Relaxed structures: amorphous SiO2/HfO2 with an oxide layer of 50% Cs and 50% Na

Each slab has the added oxide between SiO2 below and HfO2 above. Learned potentials melted, quenched and relaxed it. DFT then relaxed only its middle, for up to 12 steps.

A slab (Cs4Hf24Na4O100Si24), relaxed in r2SCAN:
156
Lattice="10.5 0 0 0 10.5 0 0 0 29" pbc="T T F"
O 10.174 3.996 5.198
O 0.719 6.55 5.265
O 10.313 9.225 5.358
O 7.575 3.194 5.499
O 9.475 1.37 5.589
O 2.319 4.42 5.576
O 6.128 1.006 5.675
Si 0.816 5 5.83
Si 9.132 2.937 5.906
O 4.923 3.544 5.85
Si 0.765 8.012 5.969
O 2.261 8.677 6.029
O 4.152 6.164 6.118
Si 10.264 0.127 6.242
Si 6.217 2.586 6.177
Si 3.755 4.588 6.349
O 5.412 8.695 6.252
O 3.888 0.28 6.429
O 1.303 0.606 6.458
Si 5.433 10.312 6.57
Si 2.505 10.096 6.831
Si 4.936 7.294 6.995
O 0.504 5.069 7.428
O 6.242 6.45 7.442
O 9.269 3.171 7.51
O 0.287 7.834 7.513
O 9.679 10.195 7.705
O 6.409 2.52 7.802
O 3.454 4.271 7.912
O 8.171 8.088 7.863
O 6.099 10.469 8.053
Si 9.75 4.507 8.295
O 4.032 7.667 8.299
Si 9.619 8.668 8.263
O 8.523 5.543 8.421
Si 7.463 6.754 8.435
O 2.544 9.824 8.423
Si 6.594 1.3 8.863
Na 0.435 1.682 9.198
Si 3.22 8.61 9.364
Si 3.076 4.071 9.489
Na 3.606 0.931 9.623
O 8.021 1.101 9.585
O 10.206 3.85 9.664
O 2.436 2.642 9.781
O 9.931 8.597 9.815
O 6.87 6.767 9.941
O 5.598 1.749 10.048
Na 6.844 4.272 9.963
O 2.175 5.254 10.104
O 1.984 7.957 10.085
O 4.576 4.313 10.177
O 4.144 9.474 10.35
Si 0.521 7.916 10.862
O 0.219 6.347 11.026
Si 8.406 1.012 11.218
Si 9.753 3.616 11.25
O 9.766 1.897 11.331
O 8.331 4.148 11.52
Si 6.363 6.908 11.515
Si 5.584 1.7 11.711
Si 1.538 5.383 11.653
O 5.028 7.752 11.658
O 8.512 9.982 11.665
Si 4.591 4.475 11.812
Si 4.607 9.371 12.031
O 4.42 0.66 12.05
O 7.151 1.578 12.074
O 0.613 4.025 12.071
O 5.855 5.465 12.082
Na 2.284 2.303 12.229
O 0.616 8.786 12.192
O 3.084 4.562 12.312
O 5.116 3.059 12.413
O 7.593 7.564 12.352
Si 7.67 9.146 12.81
O 6.12 9.646 12.755
O 1.729 6.381 12.949
O 3.403 9.112 13.076
Hf 1.82 8.125 13.749
O 8.292 9.399 14.251
Cs 5.892 1.511 15.176
Cs 0.967 4.557 15.325
Cs 5.646 7.274 15.284
O 0.433 8.349 15.303
O 2.795 7.386 15.387
O 0.352 0.65 15.469
Hf 9.426 9.662 15.919
O 2.813 2.579 16.625
O 2.872 9.881 16.809
O 8.374 0.645 16.883
Hf 1.657 1.009 16.87
Hf 1.764 8.042 16.877
O 4.618 5.285 16.979
O 8.197 8.483 17.101
O 5.501 10.142 17.239
O 1.096 6.317 17.737
O 0.294 9.576 17.696
O 5.396 2.414 17.764
Hf 4.001 3.809 17.881
O 0.38 2.306 17.965
Hf 6.99 9.526 18.27
Hf 8.971 1.636 18.463
Hf 4.054 9.868 18.624
O 7.856 3.152 18.747
Cs 7.229 5.933 18.792
O 2.515 8.411 18.916
O 2.216 0.706 19.071
O 2.363 4.147 19.186
O 5.492 8.534 19.206
O 7.488 0.601 19.411
Hf 6.147 2.328 19.532
Hf 1.166 5.818 19.606
Hf 0.905 9.465 19.582
Hf 1.337 2.515 19.739
O 4.971 3.977 19.845
O 4.782 0.761 19.921
O 10.256 0.77 19.952
O 10.478 4.231 19.95
O 0.059 7.645 19.955
O 3.171 2.46 21.533
O 8.422 2.462 21.538
O 3.163 5.946 21.536
O 8.413 5.946 21.538
O 3.17 9.449 21.535
O 8.422 9.449 21.536
O 0.446 2.451 21.728
O 5.697 2.455 21.731
O 0.44 5.948 21.732
O 5.689 5.954 21.737
O 0.446 9.446 21.724
O 5.692 9.45 21.732
Hf 4.581 0.704 22.02
Hf 9.832 0.698 22.018
Hf 4.576 4.202 22.023
Hf 9.822 4.198 22.024
Hf 4.576 7.701 22.023
Hf 9.828 7.697 22.02
Hf 1.913 2.451 23.116
Hf 7.164 2.454 23.12
Hf 1.908 5.946 23.12
Hf 7.159 5.951 23.124
Hf 1.912 9.446 23.116
Hf 7.162 9.451 23.118
O 0.765 0.696 23.543
O 3.204 0.703 23.484
O 6.016 0.702 23.546
O 8.455 0.703 23.485
O 0.758 4.198 23.55
O 3.2 4.2 23.494
O 8.45 4.202 23.499
O 0.761 7.699 23.548
O 3.2 7.699 23.491
O 8.452 7.699 23.489
O 6.008 4.202 23.552
O 6.011 7.706 23.553

A slab (Cs4Hf24Na4O100Si24), relaxed in r2SCAN:
156
Lattice="10.5 0 0 0 10.5 0 0 0 29" pbc="T T F"
O 3.506 0.895 5.002
O 6.03 0.002 5.129
O 8.492 1.073 5.23
O 0.724 1.404 5.152
O 3.828 8.836 5.441
Si 4.524 10.298 5.665
Si 2.151 1.126 5.885
Si 9.848 1.529 6.009
O 1.508 7.546 6.002
Si 7.138 0.727 6.075
O 4.62 3.964 6.114
O 7.426 4.479 6.058
O 1.972 4.996 6.211
O 9.909 5.659 6.292
O 9.697 3.078 6.416
Si 2.565 8.672 6.485
O 6.497 2.115 6.645
O 1.912 10.171 6.607
Si 6.124 3.7 6.717
Si 0.924 6.165 6.676
O 2.488 2.455 6.781
Si 3.104 3.962 6.781
Si 8.919 4.444 6.764
O 4.598 0.019 7.303
O 9.974 0.565 7.322
O 7.571 10.186 7.258
O 3.237 8.404 7.959
Si 8.942 10.105 8.14
O 3.309 4.565 8.246
O 0.801 6.593 8.245
O 6.092 4.233 8.26
O 8.658 4.427 8.382
O 9.435 8.549 8.375
Si 4.135 9.627 8.588
Na 0.968 1.835 8.812
O 8.049 6.595 8.784
Si 7.345 5.119 9.039
Si 9.696 7.109 8.991
O 5.536 9.236 9.337
O 8.61 0.349 9.529
Na 6.389 1.257 9.509
O 3.204 10.49 9.554
Si 3.064 4.613 9.882
O 0.6 10.308 9.948
O 2.909 6.207 10.25
O 1.941 3.46 10.251
O 4.418 4.094 10.555
O 6.95 4.905 10.565
O 9.859 7.204 10.575
Si 2.022 10.175 10.682
Si 9.558 0.505 10.935
O 10.387 1.97 10.899
Si 6 8.943 10.936
O 7.473 8.305 11.18
Si 5.749 4.147 11.441
Si 3.309 7.299 11.428
O 4.843 7.877 11.36
O 2.366 8.681 11.351
O 6.21 2.594 11.511
O 5.944 10.453 11.548
O 2.169 0.999 11.642
Si 1.348 2.467 11.569
Si 9.057 8.105 11.773
O 9.688 9.62 11.827
O 8.27 1.128 11.872
Si 6.714 1.219 12.37
O 5.548 5.093 12.728
O 3.165 6.419 12.771
O 1.173 3.273 12.864
Cs 8.982 3.994 12.855
O 9.347 7.413 13.145
Si 4.208 5.44 13.719
O 6.413 1.388 13.88
Na 1.11 8.452 14.033
O 3.681 4.086 14.297
O 4.634 6.573 14.826
Cs 1.048 5.331 14.968
Na 4.563 2.145 15.108
Cs 7.626 6.359 15.138
Cs 8.99 0.879 15.271
O 2.8 8.486 15.608
O 9.39 3.707 15.817
Si 4.276 7.837 15.804
O 5.644 8.695 15.85
O 4.144 7.385 17.383
O 4.213 2.265 17.544
O 0.855 2.309 17.567
O 7.532 2.323 17.578
O 0.567 7.552 17.563
O 7.819 7.6 17.637
O 0.628 10.046 17.623
Hf 9.433 3.582 17.72
O 4.198 4.742 17.73
O 0.813 4.796 17.72
O 7.551 4.841 17.706
O 7.773 10.075 17.686
O 4.165 9.925 17.772
Hf 2.347 8.798 17.861
Hf 6.057 8.853 17.898
Hf 2.467 3.477 18.111
Hf 5.925 3.509 18.126
Hf 9.465 8.757 18.167
Hf 0.7 0.97 19.131
Hf 4.19 0.881 19.172
Hf 7.693 1 19.168
O 9.445 2.059 19.231
Hf 0.679 6.176 19.172
Hf 4.181 6.171 19.155
Hf 7.704 6.189 19.187
O 2.461 7.347 19.278
O 5.895 7.342 19.266
O 2.487 2.082 19.519
O 5.902 2.102 19.532
O 9.431 4.861 19.552
O 9.461 7.361 19.571
O 2.382 10.055 19.573
O 5.973 10.09 19.596
O 2.459 4.823 19.671
O 5.921 4.838 19.682
O 9.462 10.09 19.676
O 0.693 0.733 21.309
O 4.188 0.731 21.313
O 7.692 0.732 21.315
O 0.694 5.982 21.305
O 4.179 5.982 21.305
O 7.684 5.981 21.301
O 0.694 3.455 21.508
O 4.191 3.455 21.506
O 7.695 3.456 21.503
O 0.687 8.707 21.501
O 4.187 8.706 21.507
O 7.689 8.706 21.498
Hf 2.442 4.573 21.794
Hf 5.941 4.571 21.787
Hf 9.445 4.57 21.79
Hf 2.437 9.823 21.794
Hf 5.939 9.823 21.797
Hf 9.439 9.823 21.793
Hf 0.693 1.984 22.897
Hf 4.193 1.986 22.897
Hf 7.694 1.988 22.897
Hf 0.687 7.237 22.89
Hf 4.185 7.234 22.891
Hf 7.686 7.236 22.886
O 2.44 0.692 23.269
O 5.942 0.693 23.27
O 9.447 0.693 23.267
O 2.444 3.135 23.324
O 5.945 3.135 23.317
O 9.443 3.136 23.324
O 2.438 5.943 23.267
O 5.934 5.942 23.256
O 9.438 5.945 23.257
O 2.434 8.386 23.32
O 5.939 8.383 23.319
O 9.435 8.385 23.318

A slab (Cs4Hf24Na4O100Si24), relaxed in r2SCAN:
156
Lattice="10.5 0 0 0 10.5 0 0 0 29" pbc="T T F"
O 4.682 3.587 5.203
O 3.889 1.062 5.287
O 7.399 4.626 5.315
O 5.248 6.187 5.28
O 4.439 8.883 5.377
O 2.062 2.992 5.639
O 0.279 1.008 5.719
Si 5.783 4.693 5.698
Si 3.622 2.554 5.926
O 9.86 3.636 5.891
O 9.553 6.292 6.049
O 8.658 9.953 5.976
Si 5.192 7.603 6.075
Si 4.602 10.347 6.084
Si 0.587 2.57 6.211
Si 8.778 4.847 6.215
O 6.201 0.14 6.252
O 6.732 8.081 6.352
O 0.325 8.695 6.486
Si 10.162 10.208 6.517
Si 7.301 9.563 6.754
Si 10.303 7.266 7.14
O 5.727 4.439 7.29
O 4.367 7.405 7.445
O 3.867 2.398 7.545
O 4.069 10.345 7.629
O 0.714 2.523 7.827
O 8.222 4.952 7.762
O 1.017 6.368 7.756
O 10.142 0.188 8.071
Si 6.739 4.906 8.448
O 9.318 7.638 8.384
O 7.586 9.566 8.357
Si 4.22 1.172 8.571
Si 10.347 1.604 8.838
Si 4.479 6.776 8.918
O 5.709 1.368 9.099
O 5.989 6.175 9.107
O 3.23 5.752 9.168
Si 1.597 5.977 9.239
O 9.312 2.748 9.374
Si 8.528 8.725 9.403
O 3.018 1.088 9.583
O 6.706 3.75 9.648
O 0.892 4.577 9.736
O 4.423 8.037 9.921
O 0.704 1.735 10.285
Si 6.331 2.286 10.29
O 1.36 7.167 10.296
O 9.162 9.944 10.319
Si 10.316 3.552 10.428
O 7.828 7.814 10.573
Si 2.001 0.791 10.769
O 1.57 9.764 10.806
O 7.517 1.446 10.967
O 5.114 2.365 11.395
Si 4.482 8.596 11.435
O 4.638 10.205 11.431
Si 1.535 8.275 11.528
Si 8.542 0.32 11.609
O 9.848 3.961 11.823
O 2.719 1.404 12.066
O 3.094 8.101 12.118
Si 7.351 8.125 12.122
Si 4.378 1.13 12.248
O 5.73 7.885 12.207
O 7.591 9.71 12.421
O 9.563 0.982 12.579
O 0.468 8.059 12.623
Cs 3.512 5.019 12.792
Na 10.247 5.954 12.795
O 8.087 7.215 13.23
Na 9.028 2.903 13.719
O 4.696 1.105 13.755
O 1.133 4.9 14.369
Na 6.513 0.301 14.527
O 8.556 5.004 14.613
Si 8.249 6.593 14.791
Cs 2.151 2.062 14.893
Cs 10.181 9.772 14.879
O 9.626 7.048 15.546
O 6.907 6.96 15.594
O 6.815 2.009 15.828
Hf 10.422 4.947 15.797
Na 6.763 4.222 15.985
O 10.063 2.984 16.122
Cs 3.205 7.468 16.316
O 0.827 8.8 17.347
O 2.263 3.641 17.401
O 5.234 5.585 17.393
O 0.892 5.85 17.361
O 8.547 0.527 17.526
O 4.705 0.576 17.602
O 8.556 5.658 17.561
O 1.387 1.048 17.721
Hf 6.608 1.606 17.652
Hf 6.747 6.864 17.661
Hf 10.008 1.968 17.85
Hf 10.109 7.372 17.99
O 8.274 8.273 17.995
Hf 3.274 2.111 18.242
O 5.202 3.012 18.233
O 5.664 8.354 18.273
O 8.003 2.932 18.406
Hf 1.587 4.719 19.041
O 3.018 8.775 19.004
Hf 1.37 9.849 19.043
O 10.402 3.492 19.101
Hf 8.639 4.598 19.247
Hf 4.777 4.766 19.171
Hf 4.694 9.777 19.181
Hf 8.543 9.875 19.214
O 6.691 0.36 19.553
O 10.086 0.724 19.626
O 6.719 5.714 19.571
O 3.173 5.958 19.562
O 10.215 5.983 19.65
O 10.227 8.669 19.587
O 3.11 0.715 19.709
O 3.146 3.43 19.711
O 1.42 4.753 21.305
O 4.918 4.753 21.304
O 8.414 4.755 21.307
O 1.429 10.004 21.301
O 4.93 10.003 21.305
O 8.425 10.005 21.301
O 1.422 2.033 21.494
O 4.923 2.031 21.501
O 8.422 2.035 21.498
O 1.423 7.282 21.498
O 4.925 7.282 21.501
O 8.424 7.283 21.5
Hf 3.172 0.919 21.784
Hf 6.673 0.918 21.788
Hf 10.172 0.92 21.78
Hf 3.173 6.169 21.785
Hf 6.672 6.168 21.789
Hf 10.172 6.169 21.787
Hf 1.419 3.504 22.888
Hf 4.919 3.506 22.89
Hf 8.419 3.505 22.891
Hf 1.426 8.757 22.886
Hf 4.927 8.756 22.891
Hf 8.426 8.756 22.888
O 3.167 2.361 23.31
O 6.671 2.358 23.315
O 10.172 2.357 23.311
O 3.168 4.804 23.262
O 6.663 4.801 23.265
O 10.165 4.801 23.261
O 3.175 7.612 23.31
O 6.677 7.609 23.316
O 10.176 7.61 23.315
O 3.177 10.055 23.262
O 6.678 10.052 23.264
O 10.175 10.052 23.253

A slab (Cs4Hf24Na4O100Si24), relaxed in r2SCAN:
156
Lattice="10.5 0 0 0 10.5 0 0 0 29" pbc="T T F"
O 6.951 3.549 5.016
O 6.337 0.711 5.086
O 8.089 6.135 5.342
O 4.456 2.57 5.387
O 9.718 8.455 5.399
Si 6.037 2.273 5.527
O 7.079 8.586 5.568
O 1.895 8.942 5.55
O 0.237 0.528 5.693
Si 8.378 7.651 5.934
O 2.039 2.406 6.023
Si 7.242 4.876 5.988
Si 0.393 9.435 5.992
Si 6.135 9.835 6.007
O 3.613 6.975 6.077
O 4.548 9.423 6.057
O 5.799 5.492 6.382
Si 3.227 8.515 6.405
O 9.952 2.892 6.514
Si 0.662 1.818 6.599
Si 3.451 2.865 6.642
O 3.433 4.455 6.924
Si 4.321 5.8 6.948
O 6.229 2.314 7.125
O 8.01 4.345 7.333
O 8.595 7.397 7.521
O 6.647 10.227 7.505
O 0.296 9.447 7.605
Si 8.977 3.139 7.797
O 2.76 8.645 7.979
Si 6.831 1.205 8.126
O 3.767 2.085 8.059
O 0.946 1.65 8.21
O 8.358 1.677 8.228
O 4.397 6.359 8.444
Si 1.286 8.733 8.666
O 0.512 7.299 8.843
Si 9.335 7.506 9.03
O 9.867 3.483 9.122
Si 4.69 2.366 9.349
O 5.24 3.901 9.299
O 6.01 1.408 9.484
Si 0.323 2.248 9.63
Si 4.68 5.377 9.696
O 9.166 9.019 9.694
O 9.899 1.03 10.147
O 1.211 9.559 10.062
O 8.695 6.566 10.185
O 5.731 6.251 10.509
Si 10.181 9.995 10.506
O 3.833 1.895 10.611
O 3.433 5.02 10.67
O 1.145 2.702 10.957
Si 8.658 6.335 11.869
Si 5.658 6.875 11.989
O 5.306 8.454 11.977
Cs 8.111 2.531 12.099
O 10.028 10.022 12.102
Si 4.171 1.807 12.188
Si 3.695 4.662 12.244
O 9.242 4.967 12.291
O 4.712 3.358 12.514
O 5.224 0.643 12.574
Si 1.452 2.791 12.598
O 7.112 6.533 12.552
O 9.321 7.668 12.567
O 2.266 4.238 12.845
O 4.474 6.002 12.804
O 7.492 9.733 12.753
O 2.72 1.68 12.902
Si 5.867 9.617 13.033
Si 9.009 9.172 13.058
O 0.384 2.504 13.709
Cs 2.376 8.887 13.96
O 5.438 9.272 14.488
O 9.461 9.481 14.555
Na 2.268 2.244 15.348
Cs 5.963 5.661 15.38
Na 9.487 2.108 15.611
Cs 5.562 1.208 15.895
O 0.676 7.647 16.048
Na 10.12 5.625 16.118
O 2.886 0.321 16.378
Hf 9.803 8.872 16.428
O 3.402 3.792 16.545
O 8.483 3.968 16.664
O 8.314 7.555 16.709
O 8.821 0.268 16.975
Na 2.149 7.374 17.815
O 0.753 9.55 18.041
O 0.993 5.263 18.084
Hf 2.537 0.184 18.195
Hf 2.688 4.102 18.235
O 6.407 5.589 18.256
O 6.408 9.25 18.294
O 1.655 2.147 18.372
Hf 7.909 4.077 18.448
O 6.997 2.133 18.502
Hf 7.501 7.4 18.474
Hf 7.915 0.228 18.661
O 3.583 5.908 18.839
O 3.411 8.928 18.965
O 4.327 0.768 19.165
O 8.794 5.98 19.16
O 8.807 8.786 19.2
O 9.53 3.564 19.507
O 4.2 3.584 19.579
O 9.464 0.666 19.834
Hf 0.125 5.497 19.814
Hf 5.091 9.322 19.814
Hf 0.377 2.148 19.926
Hf 5.535 2.164 19.944
Hf 5.148 5.49 19.858
Hf 0.114 9.27 19.91
O 6.099 7.414 20.235
O 0.882 7.39 20.28
O 1.438 0.334 20.407
O 6.536 0.343 20.448
O 1.393 3.928 20.444
O 6.603 3.954 20.41
O 0.069 2.149 22.041
O 5.318 2.149 22.047
O 0.069 5.65 22.042
O 5.318 5.649 22.048
O 0.07 9.148 22.043
O 5.319 9.148 22.047
O 2.596 2.144 22.243
O 7.844 2.144 22.243
O 2.596 5.644 22.241
O 7.845 5.645 22.242
O 2.598 9.144 22.239
O 7.847 9.143 22.243
Hf 1.485 0.394 22.526
Hf 6.734 0.393 22.532
Hf 1.484 3.894 22.526
Hf 6.733 3.894 22.531
Hf 1.484 7.394 22.525
Hf 6.733 7.394 22.531
Hf 4.069 2.143 23.632
Hf 9.322 2.143 23.627
Hf 4.068 5.643 23.631
Hf 9.321 5.644 23.628
Hf 4.069 9.142 23.63
Hf 9.322 9.142 23.629
O 0.116 0.398 23.999
O 5.365 0.396 24.004
O 0.116 3.895 23.998
O 5.365 3.896 24.005
O 0.117 7.397 24
O 5.365 7.397 24.005
O 2.924 0.394 24.054
O 8.176 0.393 24.055
O 2.924 3.895 24.053
O 8.176 3.894 24.053
O 2.923 7.394 24.053
O 8.176 7.393 24.056

A slab (Cs4Hf24Na4O100Si24), relaxed in r2SCAN:
156
Lattice="10.5 0 0 0 10.5 0 0 0 29" pbc="T T F"
O 7.549 8.555 5.07
O 10.416 8.448 5.207
O 9.002 6.321 5.251
O 5.518 10.246 5.414
O 6.22 2.295 5.601
Si 8.935 7.883 5.611
O 3.552 1.296 5.711
O 8.865 1.651 5.795
O 2.268 9.375 5.823
O 0.997 1.225 5.94
O 2.024 6.709 5.864
O 0.493 4.634 6.01
Si 5.123 1.172 6.092
O 8.237 4.099 6.061
Si 1.264 8.144 6.11
Si 6.49 9.203 6.149
Si 2.34 0.419 6.346
Si 7.66 2.62 6.313
Si 9.44 5.14 6.279
Si 1.809 5.321 6.73
Si 10.136 1.412 6.765
O 3.163 4.462 7.032
O 5.609 8.139 7.004
O 8.773 8.165 7.219
O 7.305 10.165 7.197
O 9.89 0.076 7.643
O 5.156 1.197 7.729
O 0.75 8.021 7.659
O 10.246 2.674 7.793
O 9.471 5.821 7.757
O 7.465 2.416 7.918
Si 8.641 9.618 7.921
O 2.434 0.303 7.955
O 1.423 5.681 8.283
O 5.323 3.706 8.43
Si 4.047 4.688 8.424
O 4.529 6.225 8.436
Si 0.167 6.698 8.456
Si 5.025 7.752 8.48
Si 6.013 2.256 8.626
O 3.753 8.69 8.897
Si 2.843 9.985 9.245
O 8.424 9.44 9.507
O 6.213 7.907 9.609
Cs 9.154 3.76 9.782
O 3.248 4.278 9.769
O 10.296 7.02 9.982
O 1.473 9.692 10.091
O 3.736 0.431 10.222
O 6.242 1.815 10.164
Si 7.336 8.714 10.45
Si 2.89 4.134 11.347
O 6.621 9.862 11.337
O 8.217 7.737 11.426
Si 6.425 0.957 11.535
O 1.304 4.546 11.527
Si 9.823 7.371 11.486
Si 0.891 10.076 11.552
O 10.292 0.782 11.656
Si 3.468 1.03 11.688
O 2.831 2.494 11.727
O 0.182 8.662 12.072
O 7.745 1.575 12.262
O 3.856 4.854 12.341
O 2.277 0.07 12.39
O 4.988 1.068 12.366
O 9.922 6.056 12.443
O 9.733 3.311 12.574
Si 9.356 1.692 12.728
Si 0.261 4.626 12.772
Cs 6.623 4.911 12.863
Na 1.628 2.175 14.13
O 9.643 1.202 14.181
O 0.884 4.61 14.229
Na 3.263 5.439 14.378
O 5.186 6.381 14.99
Cs 4.849 9.469 15.074
Cs 10.087 9.082 15.251
O 1.777 1.12 16.029
O 7.343 5.01 15.999
Si 6.376 6.349 16.028
Na 10.132 2.106 16.096
O 7.202 7.779 16.069
Na 9.907 5.256 16.159
O 0.561 3.451 17.632
O 8.552 2.747 17.7
O 5.945 6.256 17.672
O 3.385 9.633 17.709
O 8.62 9.959 17.742
O 3.275 6.326 17.812
O 0.77 6.407 17.808
O 6.121 9.937 17.841
Hf 2.215 0.89 17.855
O 6.053 2.772 17.905
O 3.154 2.883 17.893
O 8.503 6.358 17.946
O 0.863 9.64 17.86
Hf 7.387 4.496 18.081
Hf 7.468 8.211 18.09
Hf 7.376 1.115 18.3
Hf 2.124 4.62 18.262
Hf 2.159 8.026 18.312
Hf 10.022 2.893 19.291
Hf 4.756 9.8 19.341
Hf 10.018 9.91 19.341
Hf 4.647 2.809 19.352
Hf 4.741 6.301 19.36
Hf 9.937 6.364 19.376
O 3.682 1.001 19.461
O 0.895 1.186 19.557
O 8.86 4.54 19.551
O 8.921 8.191 19.563
O 8.859 1.133 19.661
O 3.614 4.606 19.688
O 6.171 8.037 19.712
O 3.626 8.054 19.699
O 6.15 4.663 19.754
O 6.15 1.071 19.876
O 0.904 4.625 19.864
O 0.911 8.05 19.873
O 5.01 2.853 21.484
O 10.262 2.856 21.474
O 5.011 6.35 21.484
O 10.262 6.349 21.474
O 5.015 9.85 21.482
O 10.265 9.848 21.474
O 2.29 2.844 21.676
O 7.537 2.849 21.679
O 2.29 6.344 21.678
O 7.539 6.347 21.68
O 2.292 9.845 21.673
O 7.54 9.847 21.675
Hf 1.18 1.094 21.958
Hf 6.427 1.097 21.968
Hf 1.176 4.595 21.961
Hf 6.425 4.599 21.969
Hf 1.179 8.094 21.959
Hf 6.428 8.098 21.967
Hf 3.76 2.844 23.068
Hf 9.014 2.848 23.062
Hf 3.762 6.344 23.068
Hf 9.015 6.346 23.063
Hf 3.762 9.844 23.066
Hf 9.016 9.846 23.06
O 5.058 1.097 23.439
O 10.309 1.1 23.428
O 5.055 4.599 23.442
O 10.308 4.6 23.435
O 5.057 8.097 23.439
O 10.31 8.096 23.43
O 2.615 1.093 23.489
O 7.87 1.097 23.489
O 2.614 4.592 23.491
O 7.868 4.597 23.492
O 2.615 8.096 23.49
O 7.869 8.099 23.49

A slab (Cs4Hf24Na4O100Si24), relaxed in r2SCAN:
156
Lattice="10.5 0 0 0 10.5 0 0 0 29" pbc="T T F"
O 5.884 4.93 5.042
O 6.747 2.186 5.128
O 7.482 9.965 5.194
O 4.007 6.961 5.326
O 6.456 7.503 5.34
O 4.28 2.982 5.49
O 2.08 8.963 5.534
O 2.395 1.121 5.61
Si 5.82 3.424 5.697
O 1.711 3.65 5.694
O 1.597 6.34 5.663
Si 5.43 6.338 5.769
Si 7.099 0.85 5.994
Si 2.645 7.499 6.016
Si 7.484 8.54 6.006
Si 2.865 2.581 6.131
O 9.919 5.189 6.113
O 8.898 7.745 6.052
Si 1.023 4.974 6.305
Si 1.762 10.338 6.364
O 0.201 0.15 6.694
O 5.765 0.5 6.894
Si 9.241 6.435 6.942
O 8.332 1.097 7.014
O 6.34 3.605 7.238
O 5.428 6.012 7.384
O 7.943 5.783 7.634
O 2.886 7.628 7.62
O 7.07 8.876 7.554
O 3.097 2.569 7.73
Si 9.657 0.679 7.824
O 2.472 10.2 7.808
O 1.308 4.886 7.907
Si 6.574 5.019 8.021
O 10.321 6.966 8.064
Si 6.027 9.979 8.144
Si 3.154 8.936 8.542
O 10.076 2.051 8.619
O 4.735 9.194 8.672
O 9.597 9.903 8.883
Si 0.525 5.935 9.161
Si 3.091 2.094 9.26
O 4.482 1.332 9.444
O 6.674 0.221 9.467
O 9.789 4.827 9.453
O 6.489 4.733 9.589
Si 9.859 3.213 9.744
O 1.984 1.069 9.893
O 2.579 8.931 10.046
O 3.092 3.387 10.216
Si 9.778 8.88 10.22
O 0.11 7.407 10.252
Si 5.712 1.11 10.439
O 8.41 2.93 10.368
O 1.622 5.529 10.403
Si 7.106 3.803 10.829
Si 1.857 10.231 10.78
O 0.536 3.129 10.868
Si 1.867 4.056 11.021
O 8.438 8.591 11.021
O 6.13 2.517 11.081
Na 8.794 6.282 11.117
Cs 5.746 7.563 11.149
O 0.347 9.826 11.134
O 5.251 0.194 11.716
O 7.338 4.813 12.006
O 2.665 10.349 12.181
O 2.243 4.144 12.603
Si 4.031 0.504 12.769
O 3.874 2.093 12.968
Cs 1.522 7.422 12.991
Cs 8.348 0.289 13.681
Si 2.746 3.036 13.726
O 4.375 10.191 14.111
O 1.575 2.023 14.19
Cs 7.088 4.148 14.766
O 3.398 3.826 14.961
O 6.134 1.147 15.521
Si 4.82 0.299 15.592
O 1.625 9.562 15.714
Hf 1.309 1.065 15.913
O 9.928 4.557 15.948
O 9.887 1.413 16.048
O 3.549 1.186 16.177
O 4.771 9.394 16.521
Hf 3.67 3.277 16.928
Na 0.971 5.831 16.908
Hf 9.856 3.141 17.135
Hf 2.807 9.081 17.213
O 1.429 2.58 17.27
O 5.434 4.075 17.255
Na 6.522 1.91 17.604
O 6.72 7.043 17.741
O 2.679 4.676 17.847
O 7.504 10.05 17.825
O 2.13 7.416 17.933
O 8.028 3.549 18.085
O 2.042 0.077 18.273
Hf 6.023 8.853 18.336
Hf 6.205 5.377 18.581
O 3.662 2.387 18.858
O 5.491 0.447 19.018
O 10.445 3.994 19.008
O 4.018 8.928 19.056
O 9.596 1.477 19.36
Hf 1.904 3.631 19.352
O 4.63 6.201 19.362
Hf 7.94 0.119 19.645
Hf 3.742 0.542 19.719
O 9.532 9.362 19.669
Hf 0.54 0.048 19.775
Hf 2.946 7.141 19.769
Hf 8.669 3.431 19.971
Na 8.976 7.249 20.058
O 7.484 5.168 20.162
O 6.891 8.906 20.189
O 1.756 1.735 20.325
O 7.294 1.982 20.326
O 1.933 5.446 20.287
O 1.802 8.942 20.337
O 0.224 0.148 21.903
O 5.475 0.146 21.905
O 0.22 3.636 21.914
O 5.471 3.635 21.907
O 0.223 7.134 21.903
O 5.474 7.136 21.901
O 2.749 0.139 22.094
O 7.999 0.142 22.102
O 2.745 3.635 22.108
O 7.996 3.639 22.111
O 2.745 7.132 22.092
O 7.996 7.14 22.099
Hf 1.629 1.886 22.393
Hf 6.881 1.889 22.395
Hf 1.628 5.383 22.393
Hf 6.881 5.388 22.39
Hf 1.633 8.886 22.38
Hf 6.883 8.89 22.389
Hf 4.215 0.135 23.485
Hf 9.468 0.139 23.488
Hf 4.216 3.633 23.49
Hf 9.464 3.638 23.497
Hf 4.213 7.133 23.48
Hf 9.465 7.139 23.486
O 0.256 8.89 23.848
O 0.257 1.885 23.867
O 3.065 1.881 23.919
O 5.505 1.887 23.865
O 8.317 1.888 23.924
O 0.255 5.39 23.864
O 3.066 5.388 23.916
O 5.504 5.387 23.857
O 8.315 5.394 23.918
O 3.066 8.883 23.906
O 5.504 8.886 23.852
O 8.318 8.889 23.917
